Relaxed structures from a DFT study of the reaction H* + H* → H2(g) (recombinative desorption) at neighbouring atoms of two dimers in one row (Si-H and Si-H) on H-covered Si(001)-2×1, with one P atom as the first atom's partner in its dimer

They can include metastable forms and reference structures, such as a clean host or a free molecule. Learned potentials proposed many of the starting structures, and made any amorphous part.

A slab (H47PSi111), relaxed in r2SCAN+rVV10 with the first 64 atoms held:
159
Lattice="15.3748 0 0 0 15.3748 0 0 0 25" pbc="T T F"
H 1.922 0.789 6
H 5.766 0.789 6
H 9.609 0.789 6
H 13.453 0.789 6
H 1.922 3.055 6
H 5.766 3.055 6
H 9.609 3.055 6
H 13.453 3.055 6
H 1.922 4.633 6
H 5.766 4.633 6
H 9.609 4.633 6
H 13.453 4.633 6
H 1.922 6.899 6
H 5.766 6.899 6
H 9.609 6.899 6
H 13.453 6.899 6
H 1.922 8.476 6
H 5.766 8.476 6
H 9.609 8.476 6
H 13.453 8.476 6
H 1.922 10.742 6
H 5.766 10.742 6
H 9.609 10.742 6
H 13.453 10.742 6
H 1.922 12.32 6
H 5.766 12.32 6
H 9.609 12.32 6
H 13.453 12.32 6
H 1.922 14.586 6
H 5.766 14.586 6
H 9.609 14.586 6
H 13.453 14.586 6
Si 1.922 1.922 6.968
Si 5.766 1.922 6.968
Si 9.609 1.922 6.968
Si 13.453 1.922 6.968
Si 1.922 5.766 6.968
Si 5.766 5.766 6.968
Si 9.609 5.766 6.968
Si 13.453 5.766 6.968
Si 1.922 9.609 6.968
Si 5.766 9.609 6.968
Si 9.609 9.609 6.968
Si 13.453 9.609 6.968
Si 1.922 13.453 6.968
Si 5.766 13.453 6.968
Si 9.609 13.453 6.968
Si 13.453 13.453 6.968
Si 0 1.922 8.327
Si 3.844 1.922 8.327
Si 7.687 1.922 8.327
Si 11.531 1.922 8.327
Si 0 5.766 8.327
Si 3.844 5.766 8.327
Si 7.687 5.766 8.327
Si 11.531 5.766 8.327
Si 0 9.609 8.327
Si 3.844 9.609 8.327
Si 7.687 9.609 8.327
Si 11.531 9.609 8.327
Si 0 13.453 8.327
Si 3.844 13.453 8.327
Si 7.687 13.453 8.327
Si 11.531 13.453 8.327
Si 3.879 0 9.685
Si 7.658 0 9.687
Si 11.565 0 9.685
Si 15.342 0 9.685
Si 3.878 3.845 9.687
Si 7.651 3.842 9.682
Si 11.567 3.843 9.682
Si 15.337 3.847 9.69
Si 3.876 7.687 9.685
Si 7.647 7.687 9.675
Si 11.567 7.687 9.679
Si 15.346 7.687 9.68
Si 3.878 11.53 9.687
Si 7.651 11.533 9.682
Si 11.567 11.532 9.682
Si 15.337 11.528 9.69
Si 9.61 3.83 10.945
Si 9.603 7.687 10.935
Si 9.61 11.544 10.945
Si 1.923 0 10.958
Si 9.613 0 10.965
Si 1.921 3.845 10.96
Si 1.922 7.687 10.96
Si 1.921 11.53 10.96
Si 5.769 0 11.129
Si 13.453 0 11.128
Si 5.769 3.847 11.133
Si 13.445 3.853 11.139
Si 5.766 7.687 11.125
Si 13.459 7.687 11.117
Si 5.769 11.527 11.133
Si 13.445 11.522 11.139
Si 9.604 5.761 12.236
Si 9.604 9.614 12.236
Si 1.924 1.922 12.274
Si 9.614 1.924 12.279
Si 1.921 5.767 12.277
Si 1.921 9.608 12.277
Si 1.924 13.452 12.274
Si 9.614 13.451 12.279
Si 5.77 1.923 12.532
Si 13.453 1.924 12.53
Si 5.775 5.775 12.535
Si 13.442 5.788 12.54
Si 5.775 9.6 12.535
Si 13.442 9.587 12.54
Si 5.77 13.451 12.532
Si 13.453 13.45 12.53
Si 11.379 5.848 13.745
Si 11.379 9.527 13.745
Si 0.111 1.923 13.767
Si 3.736 1.922 13.768
Si 7.803 1.925 13.774
Si 11.426 1.943 13.774
Si 0.107 5.771 13.773
Si 3.737 5.768 13.77
Si 7.826 5.767 13.758
Si 0.107 9.604 13.773
Si 3.737 9.607 13.77
Si 7.826 9.607 13.758
Si 7.803 13.45 13.774
Si 11.426 13.431 13.774
Si 0.111 13.452 13.767
Si 3.736 13.452 13.769
Si 8.564 7.687 14.925
Si 0.718 0 14.987
Si 3.127 0 14.987
Si 8.412 0 14.989
Si 10.821 0 14.988
Si 0.717 3.845 14.987
Si 3.126 3.845 14.987
Si 8.42 3.851 14.987
Si 10.827 3.896 14.981
Si 0.722 7.687 14.996
Si 3.129 7.687 14.992
Si 0.717 11.53 14.988
Si 3.126 11.53 14.987
Si 8.419 11.524 14.986
Si 10.826 11.479 14.981
P 10.903 7.687 15.052
H 8.108 7.687 16.345
H 0.183 0 16.38
H 3.661 0.001 16.381
H 7.88 -0.001 16.384
H 11.352 0 16.384
H 0.183 3.842 16.381
H 3.66 3.845 16.382
H 7.88 3.866 16.378
H 11.365 3.897 16.373
H 0.187 7.687 16.39
H 3.669 7.688 16.384
H 0.183 11.532 16.382
H 3.66 11.53 16.381
H 7.879 11.509 16.378
H 11.364 11.478 16.373
